Relaxed structures: I4/mmm Ca4Sb2O(001) on Fd-3m Si(111)

5 cells of Ca4Sb2O(001) on 9 of Si(111), with [1-10] along [1-21]; the film is strained by +4.5% and +0.5% in the plane and −1.1% along its normal. The learned potential PET-MAD placed the film on the substrate, for up to three pairs of terminations. DFT then relaxed up to 6 Å on each side of the interface, with the rest of the substrate held and the rest of the film rigid, and the same atoms of each slab alone.

The interface (60 Ca, 9 H, 15 O, 30 Sb and 144 Si atoms), relaxed in r2SCAN+rVV10:
258
Lattice="0 6.6516 0 -17.2813 -3.3258 0 0 0 61.44" pbc="T T F"
H -17.27 -3.32 6.903
H -15.35 0.006 6.903
H -11.509 0.006 6.903
H -7.669 0.006 6.903
H -3.829 0.006 6.903
H -13.43 3.332 6.903
H -9.589 3.332 6.903
H -5.749 3.332 6.903
H -1.909 3.332 6.903
Si -17.273 -3.322 8.397
Si -15.352 0.004 8.397
Si -11.512 0.004 8.397
Si -7.672 0.004 8.397
Si -3.832 0.004 8.397
Si -13.432 3.33 8.397
Si -9.592 3.33 8.397
Si -5.752 3.33 8.397
Si -1.911 3.33 8.397
Si -15.354 -2.215 9.153
Si -11.513 -2.215 9.153
Si -17.274 1.111 9.153
Si -13.433 1.111 9.153
Si -9.593 1.111 9.153
Si -5.753 1.111 9.153
Si -1.912 1.111 9.153
Si -7.673 4.437 9.153
Si -3.833 4.437 9.153
Si -15.352 -2.214 11.502
Si -11.512 -2.214 11.502
Si -17.272 1.112 11.502
Si -13.432 1.112 11.502
Si -9.591 1.112 11.502
Si -5.751 1.112 11.502
Si -1.911 1.112 11.502
Si -7.671 4.438 11.502
Si -3.831 4.438 11.502
Si -17.272 -1.106 12.281
Si -13.431 -1.106 12.281
Si -9.591 -1.106 12.281
Si -5.751 -1.106 12.281
Si -15.352 2.22 12.281
Si -11.511 2.22 12.281
Si -7.671 2.22 12.281
Si -3.831 2.22 12.281
Si -1.911 5.546 12.281
Si -13.441 -1.109 14.628
Si -9.601 -1.109 14.628
Si -5.76 -1.109 14.628
Si -15.361 2.217 14.628
Si -11.521 2.217 14.628
Si -7.681 2.217 14.628
Si -3.84 2.217 14.628
Si 0 2.217 14.628
Si -1.92 5.543 14.628
Si -15.361 0 15.412
Si -11.521 0 15.412
Si -7.681 0 15.412
Si -3.84 0 15.412
Si 0 0 15.412
Si -13.441 3.326 15.412
Si -9.601 3.326 15.412
Si -5.76 3.326 15.412
Si -1.92 3.326 15.412
Si -15.361 0 17.764
Si -11.521 0 17.764
Si -7.681 0 17.764
Si -3.84 0 17.764
Si 0 0 17.764
Si -13.441 3.326 17.764
Si -9.601 3.326 17.764
Si -5.76 3.326 17.764
Si -1.92 3.326 17.764
Si -15.361 -2.217 18.548
Si -11.521 -2.217 18.548
Si -13.441 1.109 18.548
Si -9.601 1.109 18.548
Si -5.76 1.109 18.548
Si -1.92 1.109 18.548
Si -7.681 4.434 18.548
Si -3.84 4.434 18.548
Si 0 4.434 18.548
Si -15.361 -2.217 20.9
Si -11.521 -2.217 20.9
Si -13.441 1.109 20.9
Si -9.601 1.109 20.9
Si -5.76 1.109 20.9
Si -1.92 1.109 20.9
Si -7.681 4.434 20.9
Si -3.84 4.434 20.9
Si 0 4.434 20.9
Si -13.441 -1.109 21.683
Si -9.601 -1.109 21.683
Si -5.76 -1.109 21.683
Si -15.361 2.217 21.683
Si -11.521 2.217 21.683
Si -7.681 2.217 21.683
Si -3.84 2.217 21.683
Si 0 2.217 21.683
Si -1.92 5.543 21.683
Si -13.441 -1.109 24.035
Si -9.601 -1.109 24.035
Si -5.76 -1.109 24.035
Si -15.361 2.217 24.035
Si -11.521 2.217 24.035
Si -7.681 2.217 24.035
Si -3.84 2.217 24.035
Si 0 2.217 24.035
Si -1.92 5.543 24.035
Si -15.361 0 24.819
Si -11.521 0 24.819
Si -7.681 0 24.819
Si -3.84 0 24.819
Si 0 0 24.819
Si -13.441 3.326 24.819
Si -9.601 3.326 24.819
Si -5.76 3.326 24.819
Si -1.92 3.326 24.819
Si -15.383 0.006 27.185
Si -11.512 0.015 27.179
Si -7.696 -0.02 27.171
Si -3.848 0.023 27.172
Si -9.606 3.306 27.171
Si -5.79 3.343 27.177
Si -1.928 3.319 27.18
Si -13.451 3.352 27.172
Si -0.013 6.648 27.173
Si -11.504 -2.209 27.925
Si -13.453 1.128 27.906
Si -5.796 1.119 27.916
Si -3.846 4.451 27.902
Si -15.394 -2.217 27.961
Si -9.576 1.101 28.006
Si -1.911 1.099 27.982
Si -7.726 4.425 28.003
Si -0.029 4.445 27.995
Si -5.767 1.046 30.244
Si -13.433 1.052 30.227
Si -3.894 4.373 30.224
Si -15.343 -2.247 30.322
Si -11.546 4.374 30.257
Si -9.636 1.117 30.405
Si -1.978 1.099 30.36
Si -7.67 4.444 30.398
Si -0.022 4.424 30.403
Si -13.415 -1.134 31.001
Si -3.92 2.198 31.024
Si -15.287 2.176 31.07
Si -11.604 2.197 31.09
Si -5.709 5.528 31.084
Si -2.061 5.509 31.115
Si -9.686 -1.136 31.155
Si -7.612 2.193 31.155
Si -0.004 2.17 31.158
Ca -17.144 2.249 33.362
Ca -6.931 -1.095 33.611
Ca -10.317 2.234 33.605
Ca -3.245 2.265 33.73
Ca -13.826 -1.054 33.763
Sb -17.192 -1.075 33.887
Sb -10.247 -1.085 33.873
Sb -6.944 2.239 33.86
Sb -3.201 5.59 33.94
Sb -13.828 2.269 34.05
Ca -5.098 0.58 36.135
Ca -5.093 3.93 36.141
Ca -15.489 -2.765 36.207
O -13.747 -1.067 36.247
O -6.82 -1.078 36.177
Ca -15.489 0.626 36.212
Ca -12.046 0.612 36.189
Ca -8.578 0.587 36.161
Ca -1.62 0.561 36.189
O -10.304 2.248 36.232
O -3.39 2.256 36.197
Ca -12.042 3.901 36.183
Ca -8.577 3.903 36.162
Ca -1.619 3.949 36.192
O -17.203 2.253 36.382
Sb -17.208 -1.073 38.36
Sb -10.296 -1.073 38.36
Sb -13.752 2.253 38.36
Sb -6.839 2.253 38.36
Sb -3.383 5.579 38.36
Ca -13.753 -1.074 38.768
Ca -6.841 -1.074 38.768
Ca -17.21 2.252 38.768
Ca -10.297 2.252 38.768
Ca -3.385 2.252 38.768
Ca -17.21 -1.073 41.532
Ca -10.297 -1.073 41.532
Ca -13.753 2.253 41.532
Ca -6.841 2.253 41.532
Ca -3.385 5.579 41.532
Sb -13.755 -1.073 41.941
Sb -6.842 -1.073 41.941
Sb -17.211 2.253 41.941
Sb -10.298 2.253 41.941
Sb -3.386 2.253 41.941
Ca -15.482 -2.736 44.167
O -17.21 -1.072 44.167
O -10.297 -1.072 44.167
Ca -15.481 0.589 44.169
Ca -12.025 0.59 44.167
Ca -8.568 0.589 44.169
Ca -5.113 0.59 44.167
Ca -1.656 0.589 44.169
O -13.753 2.254 44.167
O -6.841 2.254 44.167
Ca -12.024 3.915 44.169
Ca -8.569 3.916 44.167
Ca -5.112 3.915 44.169
Ca -1.656 3.916 44.167
O -3.385 5.579 44.167
Sb -13.752 -1.073 46.395
Sb -6.839 -1.073 46.395
Sb -17.208 2.253 46.395
Sb -10.296 2.253 46.395
Sb -3.383 2.253 46.395
Ca -17.21 -1.074 46.803
Ca -10.297 -1.074 46.803
Ca -13.753 2.252 46.803
Ca -6.841 2.252 46.803
Ca -3.385 5.577 46.803
Ca -13.753 -1.073 49.568
Ca -6.841 -1.073 49.568
Ca -17.21 2.253 49.568
Ca -10.297 2.253 49.568
Ca -3.385 2.253 49.568
Sb -17.211 -1.073 49.976
Sb -10.298 -1.073 49.976
Sb -13.755 2.253 49.976
Sb -6.842 2.253 49.976
Sb -3.386 5.579 49.976
Ca -15.48 -2.738 52.195
O -13.754 -1.073 52.248
O -6.841 -1.073 52.248
Ca -15.482 0.587 52.194
Ca -12.024 0.588 52.195
Ca -8.569 0.587 52.194
Ca -5.112 0.588 52.195
Ca -1.657 0.587 52.194
O -17.21 2.253 52.248
O -10.297 2.253 52.248
O -3.385 2.253 52.248
Ca -12.025 3.913 52.194
Ca -8.568 3.914 52.195
Ca -5.113 3.913 52.194
Ca -1.655 3.914 52.195
Sb -17.211 -1.072 54.433
Sb -10.298 -1.072 54.433
Sb -13.754 2.253 54.433
Sb -6.842 2.253 54.433
Sb -3.385 5.579 54.433
Ca -13.749 -1.074 54.662
Ca -6.837 -1.074 54.662
Ca -17.206 2.252 54.662
Ca -10.293 2.252 54.662
Ca -3.381 2.252 54.662

The strained slab of I4/mmm Ca4Sb2O(001) alone (60 Ca, 15 O and 30 Sb atoms), relaxed in r2SCAN+rVV10:
105
Lattice="0 6.6516 0 -17.2813 -3.3258 0 0 0 34.56" pbc="T T F"
Ca -13.826 -1.078 6.776
Ca -6.916 -1.078 6.777
Ca -10.37 2.247 6.778
Ca -3.459 2.246 6.777
Ca -0.002 5.574 6.777
Sb -10.377 -1.078 7.008
Sb -13.835 2.248 7.007
Sb -6.92 2.249 7.008
Sb -0.007 2.248 7.008
Sb -3.462 5.574 7.006
O -13.831 -1.078 9.191
O -6.917 -1.079 9.191
Ca -12.102 0.584 9.249
Ca -5.189 0.584 9.25
O -10.374 2.247 9.19
O -3.461 2.247 9.192
Ca -12.103 3.91 9.249
Ca -5.189 3.91 9.249
O -0.006 5.573 9.193
Ca -15.557 -2.741 9.252
Ca -15.558 0.582 9.252
Ca -8.646 0.584 9.252
Ca -1.734 0.583 9.253
Ca -8.645 3.909 9.252
Ca -1.732 3.909 9.253
Sb -10.375 -1.077 11.482
Sb -13.831 2.249 11.482
Sb -6.918 2.249 11.482
Sb -0.006 2.249 11.482
Sb -3.462 5.574 11.482
Ca -13.832 -1.079 11.891
Ca -6.92 -1.079 11.891
Ca -10.376 2.247 11.891
Ca -3.464 2.247 11.891
Ca -0.007 5.573 11.891
Ca -10.376 -1.077 14.655
Ca -13.833 2.248 14.655
Ca -6.92 2.248 14.655
Ca -0.008 2.248 14.655
Ca -3.464 5.574 14.655
Sb -13.834 -1.077 15.064
Sb -6.921 -1.077 15.064
Sb -10.378 2.249 15.064
Sb -3.465 2.249 15.064
Sb -0.009 5.574 15.064
Ca -15.561 -2.74 17.29
O -10.376 -1.077 17.29
Ca -15.56 0.585 17.291
Ca -12.104 0.586 17.29
Ca -8.648 0.585 17.291
Ca -5.192 0.586 17.29
Ca -1.735 0.585 17.291
O -13.833 2.249 17.29
O -6.92 2.249 17.29
O -0.007 2.249 17.29
Ca -12.104 3.911 17.291
Ca -8.648 3.911 17.29
Ca -5.191 3.911 17.291
Ca -1.736 3.911 17.29
O -3.464 5.575 17.29
Sb -13.831 -1.077 19.518
Sb -6.918 -1.077 19.518
Sb -10.375 2.249 19.518
Sb -3.462 2.249 19.518
Sb -0.006 5.574 19.518
Ca -10.376 -1.079 19.926
Ca -13.832 2.247 19.926
Ca -6.92 2.247 19.926
Ca -0.007 2.247 19.926
Ca -3.464 5.573 19.926
Ca -13.833 -1.077 22.69
Ca -6.92 -1.077 22.69
Ca -10.376 2.248 22.69
Ca -3.464 2.248 22.69
Ca -0.008 5.574 22.69
Sb -10.378 -1.077 23.099
Sb -13.834 2.248 23.099
Sb -6.921 2.249 23.099
Sb -0.009 2.249 23.099
Sb -3.465 5.574 23.099
Ca -15.559 -2.742 25.318
Ca -15.561 0.582 25.317
Ca -12.103 0.584 25.318
Ca -8.648 0.582 25.317
Ca -5.191 0.584 25.318
Ca -1.736 0.582 25.317
Ca -12.105 3.908 25.317
Ca -8.647 3.909 25.318
Ca -5.192 3.908 25.317
Ca -1.734 3.909 25.318
O -13.833 -1.077 25.37
O -6.92 -1.077 25.37
O -10.377 2.248 25.37
O -3.464 2.248 25.37
O -0.008 5.574 25.37
Sb -10.377 -1.077 27.556
Sb -13.834 2.249 27.556
Sb -6.921 2.249 27.556
Sb -0.009 2.249 27.556
Sb -3.465 5.575 27.556
Ca -13.829 -1.079 27.785
Ca -6.916 -1.079 27.785
Ca -10.372 2.247 27.785
Ca -3.46 2.247 27.785
Ca -0.004 5.573 27.785
